Relaxed structures: amorphous Hf0.7Sc0.3O1.13N0.48 on GaN

The learned potential PET-MAD made the insulator by melting and quenching. DFT then relaxed each cell, the stacks only partly.

A cell of the glass alone (Hf28N20O44Sc12), relaxed in r2SCAN:
104
Lattice="10.834 -0.0787 0.0256 -0.0787 11.1998 0.089 0.0256 0.089 10.959" pbc="T T T"
Hf 9.534 4.053 0.067
Sc 2.632 4.497 0.081
N 9.488 1.636 0.27
Sc 3.699 0.377 0.4
O 7.302 3.858 0.354
Hf 10.749 10.76 0.42
N 2.673 6.635 0.483
N 10.743 8.731 0.686
O 5.877 0.922 0.935
O 1.818 0.287 0.991
O 4.247 9.593 0.972
N 7.894 9.747 1.026
Sc 9.029 7.71 1.125
O 3.793 2.718 1.151
Sc 6.06 8.647 1.404
O 7.102 6.789 1.628
O 10.708 6.485 1.839
O 9.904 3.805 2.076
O 2.129 4.498 2.123
Hf 9.591 1.821 2.511
N 10.281 11.068 2.549
Hf 3.194 6.28 2.588
O 4.688 7.567 2.634
Hf 8.424 10.164 2.95
Sc 3.854 9.459 2.968
Hf 1.545 0.169 3.054
N 3.681 0.47 3.145
Hf 5.76 0.888 3.118
Hf 3.285 2.998 3.133
N 1.915 9.429 3.14
N 7.861 1.027 3.188
Hf 0.334 8.231 3.183
O 6.187 9.893 3.199
O 1.292 2.352 3.324
Hf 0.258 5.05 3.253
N 8.994 8.238 3.281
Sc 7.486 6.487 3.582
O 5.288 2.711 3.668
O 4.063 4.849 3.715
O 1.601 6.654 3.671
O 9.314 5.683 4.024
O 6.895 4.861 4.495
N 9.673 2.285 4.701
O 4.241 9.098 4.934
O 7.01 7.653 5.116
O 5.804 0.334 5.184
O 1.588 0.485 5.164
O 0.118 8.567 5.2
Hf 5.28 4.063 5.342
Sc 8.718 4.213 5.274
N 0.55 4.483 5.303
Hf 6.302 9.517 5.294
Hf 8.122 1.123 5.388
Hf 0.747 2.449 5.386
O 3.22 2.934 5.52
Sc 9.03 8.046 5.532
N 8.269 10.191 5.635
Hf 3.284 10.881 5.673
O 7.074 2.766 5.915
O 4.728 5.871 6.284
O 10.112 6.558 6.628
Hf 3.799 7.794 6.562
O 2.079 6.677 6.667
N 2.447 9.391 6.796
O 5.42 9.297 7.099
O 8.339 4.711 7.152
Hf 0.961 5.136 7.206
Hf 0.727 8.208 7.208
O 3.615 0.672 7.305
N 8.859 1.259 7.449
O 0.949 2.721 7.474
O 5.172 3.533 7.466
Sc 3.229 2.688 7.577
O 10.726 9.89 7.741
N 8.281 8.196 7.824
Sc 7.587 2.966 7.899
Hf 8.768 10.279 7.864
Hf 8.884 6.288 8.325
O 2.736 4.576 8.371
Hf 4.691 5.395 8.377
N 4.305 7.438 8.525
Sc 5.219 0.359 8.597
Hf 6.367 8.381 8.645
Sc 1.991 10.458 8.591
O 0.194 6.505 8.715
O 6.737 6.104 8.779
Hf 10.285 1.693 8.939
O 9.424 3.521 9.092
N 6.856 10.366 9.151
O 6.711 1.88 9.447
N 1.734 8.554 9.446
O 1.041 0.674 9.534
O 4.155 1.823 9.684
O 3.795 10.411 9.653
O 9.389 10.964 9.731
Hf 3.568 8.312 10.285
N 4.879 4.817 10.401
N 8.902 6.162 10.523
O 5.84 7.86 10.586
Hf 7.715 0.294 10.668
O 0.684 4.766 10.692
Hf 0.736 7.114 10.689
Hf 6.764 5.853 10.848
Hf 5.522 2.902 10.86

A cell of the glass alone (Hf28N20O44Sc12), relaxed in r2SCAN:
104
Lattice="11.1215 -0.0435 0.0504 -0.0435 10.868 0.0996 0.0504 0.0996 11.0495" pbc="T T T"
N 0.315 2.194 0.461
O 8.609 0.936 0.576
O 0.998 8.706 0.719
Hf 0.615 10.63 0.698
N 0.527 5.543 0.874
O 8.768 4.418 1.113
Sc 4.941 2.999 1.279
N 3.426 4.618 1.289
Hf 8.005 6.5 1.281
O 6.234 4.562 1.354
Hf 4.778 6.265 1.519
O 4.665 0.374 1.739
N 3.67 8.095 1.691
O 9.76 7.278 1.774
Sc 5.546 9.275 1.935
N 6.426 7.404 2.061
O 7.486 9.897 2.057
N 1.593 0.552 2.383
O 6.804 2.123 2.414
Hf 8.351 0.737 2.522
Hf 0.254 2.111 2.573
O 10.275 10.84 2.74
Hf 0.172 6.547 2.778
O 3.965 2.652 3.092
Hf 7.785 3.732 3.062
Hf 3.461 0.738 3.174
Hf 3.019 4.448 3.274
O 0.927 8.35 3.287
O 1.101 3.637 3.431
O 7.814 5.726 3.367
N 9.447 2.544 3.475
N 4.499 6.009 3.664
Hf 3.006 7.822 3.712
N 1.879 6.093 3.862
O 5.171 8.776 4.146
Hf 0.522 10.141 4.082
Hf 6.455 7.029 4.205
O 2.699 9.91 4.326
O 10.363 5.918 4.518
O 8.005 0.494 4.708
O 4.855 0.625 4.662
O 6.896 3.345 4.898
O 0.562 1.177 4.986
O 7.94 7.972 5.296
Hf 0.89 5.055 5.4
O 10.302 9.284 5.407
Hf 6.409 1.422 5.483
O 2.816 4.062 5.545
Hf 9.916 2.104 5.588
Hf 4.255 9.674 5.817
Sc 4.014 5.799 5.883
N 3.285 7.789 5.905
O 5.994 5.919 5.978
Sc 9.841 7.316 5.996
Sc 8.26 9.777 6.139
O 3.062 0.4 6.461
N 0.188 3.42 6.462
Hf 1.899 2.139 6.607
O 6.164 10.241 6.626
Sc 7.057 4.393 6.762
O 8.834 3.358 6.85
N 0.424 6.275 6.973
N 9.386 0.702 7.062
O 8.678 5.885 7.333
N 6.446 2.289 7.378
Hf 2.108 7.457 7.753
O 9.326 8.659 7.799
O 1.105 9.274 7.826
O 3.514 5.906 7.883
Hf 10.2 4.621 7.969
O 3.044 2.893 8.125
N 1.022 1.155 8.23
Hf 10.635 10.356 8.301
Hf 8.235 1.817 8.369
O 6.58 7.889 8.413
Sc 2.684 10.547 8.425
O 5.953 4.598 8.654
N 3.799 8.78 8.658
O 4.646 0.66 8.79
Hf 4.959 2.74 8.777
Sc 5.782 9.776 8.767
Sc 5.119 6.58 8.872
Hf 8.369 7.222 8.959
O 7.637 10.869 9.166
N 9.116 3.413 9.495
O 0.979 4.139 9.586
O 10.004 5.984 9.665
Hf 1.77 2.204 9.838
N 1.677 7.168 9.855
O 10.363 10.33 10.263
O 7.254 6.143 10.408
O 6.112 2.507 10.484
Sc 7.339 4.137 10.548
O 3.637 2.534 10.642
O 4.139 6.622 10.599
N 2.387 10.828 10.586
Hf 2.227 5.395 10.735
O 8.74 8.231 10.716
Sc 4.486 0.535 10.802
Hf 2.946 8.534 10.8
Sc 10.939 7.379 10.923
N 5.828 9.819 10.893
Hf 10.465 4.006 11.042
Hf 7.968 10.156 11.035

A cell of the glass alone (Hf28N20O44Sc12), relaxed in r2SCAN:
104
Lattice="10.8916 0.1221 -0.0939 0.1221 11.2029 -0.1018 -0.0939 -0.1018 11.0058" pbc="T T T"
O 10.62 6.56 -0.067
O 5.661 11.02 0.08
Hf 1.365 10.342 0.2
O 8.195 2.901 0.334
N 7.729 8.455 0.413
N 1.391 3.15 0.599
Hf 6.71 1.341 0.773
O 7.917 5.754 0.88
O 4.566 2.562 1.08
Sc 10.04 2.165 1.15
Hf 8.84 10.037 1.342
Hf 6.43 7.054 1.382
O 4.426 7.5 1.454
O 10.745 9.359 1.461
O 1.646 5.673 1.563
Hf 2.737 1.494 1.695
Hf 0.488 7.354 1.874
Hf 7.947 4.176 2.134
N 1.981 10.892 2.063
O 5.592 5.199 2.43
N 9.576 0.623 2.549
N 9.867 3.946 2.469
Hf 1.048 4.064 2.611
N 6.914 2.332 2.706
Sc 3.496 6.059 2.745
O 7.44 10.392 2.704
O 2.194 7.767 2.817
O 1.199 2.038 3.057
Hf 4.952 3.234 3.117
N 3.044 4.065 3.312
O 6.802 7.469 3.334
N 10.395 6.953 3.403
Hf 0.474 0.168 3.531
N 3.836 1.491 3.589
Sc 7.915 0.879 3.789
O 4.797 9.589 3.972
O 7.841 4.911 4.127
Sc 3.071 8.57 4.365
Sc 6.83 9.224 4.353
Sc 9.869 5.223 4.508
O 0.922 9.805 4.693
O 0.751 4.126 4.758
Hf 6.091 6.228 4.797
N 4.049 6.631 4.756
Hf 2.348 2.678 4.94
Hf 4.44 0.184 5.007
O 5.543 3.887 4.955
Hf 10.583 8.23 4.997
O 8.798 9.206 5.167
O 6.437 0.06 5.286
O 0.74 1.157 5.479
O 8.505 1.733 5.558
O 1.655 7.527 5.677
Hf 7.371 3.557 5.799
O 6.522 7.917 5.964
O 3.314 10.003 5.959
O 9.774 6.699 6.087
N 3.446 1.494 6.308
O 9.379 4.069 6.428
O 3.005 4.165 6.368
Hf 2.809 6.159 6.451
O 6.803 5.403 6.615
Hf 1.436 10.622 6.621
Sc 10.087 2.182 6.805
O 10.88 9.35 6.994
Sc 8.403 8.3 7.131
Sc 7.183 0.6 7.15
N 6.408 2.486 7.24
Hf 4.357 2.97 7.355
O 4.156 7.019 7.719
Sc 4.241 9.183 7.714
Sc 10.183 5.452 7.769
O 0.486 0.778 8.096
O 1.253 6.244 8.085
O 8.138 10.154 8.144
O 5.522 10.772 8.12
O 2.308 9.535 8.209
N 8.726 1.733 8.322
Hf 5.974 6.216 8.308
O 9.771 7.32 8.565
Hf 0.751 8.177 8.714
N 7.244 7.746 8.77
N 5.533 4.295 8.866
O 0.363 3.75 9.004
N 3.355 2.494 9.13
Hf 7.388 3.167 9.117
O 8.361 5.03 9.087
Hf 9.471 0.104 9.373
O 4.733 8.849 9.64
Sc 4.345 0.597 9.754
Hf 1.324 1.89 9.759
Hf 6.764 9.551 9.78
O 10.618 9.588 9.754
O 5.964 2.023 10.068
Hf 8.564 6.781 10.206
N 3.061 5.383 10.33
Hf 4.31 3.774 10.368
O 5.656 6.42 10.453
Hf 1.144 4.919 10.551
Hf 3.765 7.315 10.597
O 1.905 8.237 10.58
N 2.553 0.44 10.728
N 10.791 0.863 10.744
N 8.151 11.09 10.784

A cell of the glass alone (Hf28N20O44Sc12), relaxed in r2SCAN:
104
Lattice="11.1189 0.2446 0.0562 0.2446 10.9276 0.121 0.0562 0.121 11.1668" pbc="T T T"
N 10.448 0.234 0.076
O 4.625 1.487 0.266
Hf 4.386 8.301 0.589
Hf 9.035 1.625 0.661
N 2.529 3.354 0.826
Hf 3.747 5.043 0.777
Hf 1.4 10.517 0.818
Hf 6.239 10.808 0.863
Sc 9.701 9.359 1.029
O 7.969 3.441 1.061
Hf 8.965 5.258 1.241
O 7.91 6.893 1.216
O 11.073 5.288 1.453
Hf 1.013 7.052 1.536
O 5.252 3.774 1.661
O 1.739 1.1 1.797
O 8.313 10.979 1.758
Sc 0.687 2.878 1.856
O 2.975 7.651 1.916
Hf 3.694 1.918 2.098
O 0.62 9.031 2.135
N 5.644 8.995 2.159
O 10.018 2.184 2.385
O 5.438 0.76 2.494
O 3.463 5.34 2.849
Hf 7.161 7.816 2.915
N 9.166 8.686 2.953
O 8.505 5.058 3.345
Sc 5.371 4.473 3.526
O 0.998 6.503 3.53
O 3.183 0.444 3.601
Sc 8.746 3.002 3.637
Sc 3.946 7.324 3.686
N 5.809 6.504 3.815
O 3.861 3.007 3.872
O 1.065 3.293 3.902
Hf 8.577 10.597 3.883
O 7.73 1.52 4.181
Sc 10.877 8.465 4.185
Hf 5.264 10.345 4.167
Hf 2.073 4.993 4.334
N 7.108 9.483 4.681
O 4.091 8.875 5.035
Hf 3.075 1.629 5.163
O 9.714 3.644 5.281
O 6.577 4.335 5.29
Hf 8.59 5.48 5.39
N 9.893 10.08 5.408
N 3.456 6.14 5.517
N 9.83 7.108 5.501
N 4.851 0.848 5.632
O 1.096 1.03 5.97
N 1.17 8.414 5.968
Hf 0.318 3.021 6.117
Hf 5.467 6.088 6.1
O 7.323 6.989 6.08
O 2.482 3.331 6.16
O 0.842 5.067 6.191
Hf 8.455 8.648 6.278
Hf 0.345 10.225 6.665
Hf 0.189 6.891 6.909
Hf 3.268 8.256 6.881
Sc 6.679 3.447 7.186
O 8.323 4.668 7.255
Hf 5.477 0.422 7.425
N 4.964 4.554 7.52
Hf 2.892 4.854 7.463
O 7.129 1.548 7.814
N 5.027 7.203 7.811
O 4.552 9.713 7.8
O 7.362 9.859 7.814
O 9.753 8.297 7.895
O 10.768 3.202 8.037
O 2.256 6.772 7.961
O 2.027 9.362 8.289
N 10.482 11.149 8.37
O 4.17 1.361 8.615
Sc 6.117 8.613 8.942
Sc 8.988 4.018 9.028
O 11.208 6.587 9
N 2.009 3.956 9.094
Hf 8.605 11.155 9.118
Hf 5.714 5.718 9.259
O 7.35 7.015 9.292
O 6.982 4.011 9.393
Sc 3.433 10.443 9.419
Hf 11.148 1.662 9.467
O 9.114 2.103 9.747
Sc 1.484 7.805 9.679
Hf 9.355 7.478 9.779
N 1.893 0.894 10.139
Hf 3.157 2.589 10.057
O 4.649 4.128 10.323
Hf 0.563 4.813 10.416
N 9.508 5.431 10.394
O 8.553 9.458 10.357
N 5.297 9.84 10.508
O 7.194 1.213 10.747
N 4.902 6.694 10.91
O 2.586 9.154 10.935
Sc 6.261 3.09 11.106
O 10.986 3.167 11.082
O 2.033 6.211 11.099
N 10.913 8.04 11.159

A cell of the glass alone (Hf28N20O44Sc12), relaxed in r2SCAN:
104
Lattice="10.8058 0.3804 0.1765 0.3804 11.477 0.1216 0.1765 0.1216 10.972" pbc="T T T"
N 9.01 3.863 0.39
Hf 3.349 10.871 0.364
N 3.631 3.72 0.483
Hf 7 11.044 0.827
Hf 1.671 7.43 0.948
N 0.834 2.901 1.022
O 3.495 6.571 1.023
O 3.533 1.142 1.11
Hf 10.487 10.637 1.137
O 6.369 1.411 1.24
O 9.506 1.223 1.333
Sc 10.41 5.107 1.338
O 6.054 6.659 1.279
O 9.511 7.046 1.284
N 3.095 9.134 1.394
Hf 7.597 7.861 1.452
O 1.461 11.301 1.6
Sc 7.793 2.803 1.783
N 8.613 10.173 1.807
Hf 2.73 2.709 1.951
O 6.182 9.331 1.984
O 1.062 6.015 2.346
Sc 4.513 7.84 2.296
N 0.481 8.743 2.383
Hf 10.774 1.772 2.987
O 6.904 4.166 2.956
Hf 2.111 9.915 3.129
O 9.7 5.246 3.306
Hf 10.279 7.537 3.377
O 4.089 3.041 3.548
N 8.171 7.871 3.605
N 8.989 2.348 3.691
Hf 7.788 9.959 3.725
N 1.367 2.632 3.783
O 4.54 6.214 3.916
O 3.088 8.343 3.925
O 3.553 11.09 4.087
O 0.738 11.263 4.138
Hf 5.434 4.448 4.222
O 6.833 11.708 4.256
Hf 0.462 4.528 4.356
Sc 8.361 4.13 4.588
O 6.093 9.222 4.84
N 0.458 6.658 5.003
Hf 2.657 6.719 4.991
O 2.382 4.708 5.075
Sc 8.064 1.152 5.223
Hf 2.908 2.772 5.2
O 9.068 10.483 5.171
Hf 5.146 11.058 5.178
O 6.845 5.437 5.342
Hf 6.983 7.404 5.3
O 6.864 2.831 5.352
Sc 0.548 0.096 5.971
O 4.288 1.427 5.956
N 9.979 4.528 6.029
O 4.541 4.021 6.22
O 9.784 1.673 6.623
O 1.692 1.752 6.623
N 8.448 7.587 6.625
N 3.308 6.987 6.846
Sc 9.448 9.383 6.858
Hf 5.835 2.392 7.063
Hf 10.086 6.366 7.104
O 5.803 7.381 7.119
O 2.242 10.355 7.09
N 4.924 10.566 7.208
N 7.156 0.823 7.254
Sc 10.875 3.331 7.595
O 0.946 4.93 7.742
Hf 5.034 5.478 7.689
O 10.54 10.883 7.696
Sc 3.075 0.535 7.793
Hf 4.23 8.739 7.81
O 6.445 3.966 8.099
O 7.96 9.699 8.126
N 10.961 8.115 8.249
Hf 8.879 0.825 8.393
Hf 2.004 6.547 8.415
Hf 7.371 7.704 8.597
O 4.796 1.533 8.745
Hf 6.378 10.91 8.698
N 8.98 6.177 8.947
Hf 1.211 9.862 8.884
O 9.249 2.757 8.965
O 1.097 2.675 9.211
N 3.66 5.334 9.165
O 2.729 8.371 9.161
O 5.684 8.93 9.158
O 6.241 6.136 9.388
Sc 7.933 4.446 9.637
N 2.663 11.153 9.58
O 7.935 11.669 10.025
Hf 10.101 7.479 10.107
O 10.711 11.752 10.129
Sc 2.132 4.135 10.161
N 1.046 6.011 10.484
O 8.178 8.353 10.461
O 0.476 8.85 10.662
O 5.483 11.083 10.676
Sc 5.138 2.271 10.807
Hf 10.494 2.479 10.772
O 6.38 3.897 10.909
Hf 5.004 5.506 10.956

A cell of the glass alone (Hf28N20O44Sc12), relaxed in r2SCAN:
104
Lattice="10.7377 0.4542 -0.301 0.4542 10.8796 0.0304 -0.301 0.0304 11.0453" pbc="T T T"
O 6.495 5.612 0.122
Hf 6.517 7.585 0.119
O 3.596 0.931 0.243
O 2.699 9.357 0.368
N 5.293 3.044 0.471
Sc 4.442 5.411 0.696
O 0.788 6.646 0.684
Sc 2.023 2.312 0.755
N 8.686 3.152 0.807
Hf 0.573 10.545 0.808
N 0.505 3.829 0.902
Sc 9.329 8.303 1.241
O 4.786 7.447 1.337
Hf 6.927 3.955 1.399
N 9.503 10.327 1.427
O 6.872 10.962 1.385
O 2.853 4.903 1.711
Hf 4.895 1.318 1.857
O 7.479 7.727 1.884
O 0.665 1.294 1.975
Hf 10.028 3.418 2.341
Hf 3.538 8.79 2.326
Hf 1.157 5.767 2.506
O 3.167 2.294 2.646
O 1.638 9.779 2.638
N 5.519 4.959 2.733
O 10.387 7.593 2.774
Hf 7.845 0.41 2.88
O 6.454 2.237 2.897
N 4.307 10.61 2.989
O 8.179 4.501 3.136
Sc 6.147 6.94 3.332
O 2.253 7.396 3.261
O 9.172 1.859 3.423
O 10.697 5.084 3.377
Sc 3.843 4.069 3.47
Hf 1.92 0.667 3.615
N 4.635 8.178 4.016
Hf 0.629 8.719 4.25
O 9.586 10.258 4.189
O 0.844 2.276 4.337
O 7.102 10.333 4.336
O 2.444 5.161 4.467
Sc 9.213 6.21 4.474
Hf 6.722 3.89 4.573
N 7.533 7.55 4.821
Hf 5.212 9.94 4.871
Hf 3.397 6.956 5.124
N 1.208 10.583 5.095
O 4.712 3.151 5.195
Hf 9.961 1.392 5.254
O 10.111 7.976 5.252
O 3.166 0.304 5.446
N 5.199 5.727 5.445
Sc 1.129 3.845 5.548
O 7.543 2.413 5.58
Hf 8.517 9.187 5.641
N 7.948 5.058 5.793
N 1.868 8.192 5.846
O 10.607 5.666 6.137
O 10.503 3.037 6.408
O 8.731 0.433 6.569
Sc 4.012 1.756 6.609
Hf 6.809 6.567 6.564
O 5.561 0.296 6.666
Hf 2.417 9.956 6.732
N 4.502 8.835 6.869
N 2.516 3.213 6.984
Hf 4.287 4.548 6.975
O 2.832 6.139 7.138
Sc 0.67 6.982 7.084
Sc 7.058 1.7 7.335
Hf 9.229 4.448 7.315
N 7.487 8.459 7.406
O 10.094 9.1 7.51
O 0.503 0.319 7.627
N 5.233 2.925 7.992
O 5.327 6.012 8.131
O 8.369 6.086 8.246
Hf 6.132 9.758 8.162
O 2.985 0.813 8.409
Hf 1.236 2.228 8.366
O 8.454 2.849 8.41
Hf 3.947 7.431 8.405
Hf 10.076 10.979 8.468
O 2.375 8.941 8.718
O 7.955 10.844 8.681
Hf 8.964 7.901 8.787
N -0.025 3.789 9.129
O 0.289 6.587 9.122
O 5.21 0.362 9.7
N 4.977 8.697 9.749
Hf 4.377 2.293 9.76
O 2.49 3.335 10.002
O 10.591 9.62 10.008
Hf 3.612 10.288 9.99
O 2.88 6.327 10.138
Hf 9.57 2.988 10.196
O 8.957 0.986 10.332
N 0.552 1.187 10.292
Sc 1.418 7.892 10.326
Hf 1.064 4.944 10.366
N 7.936 8.52 10.436
Sc 7.755 10.747 10.775
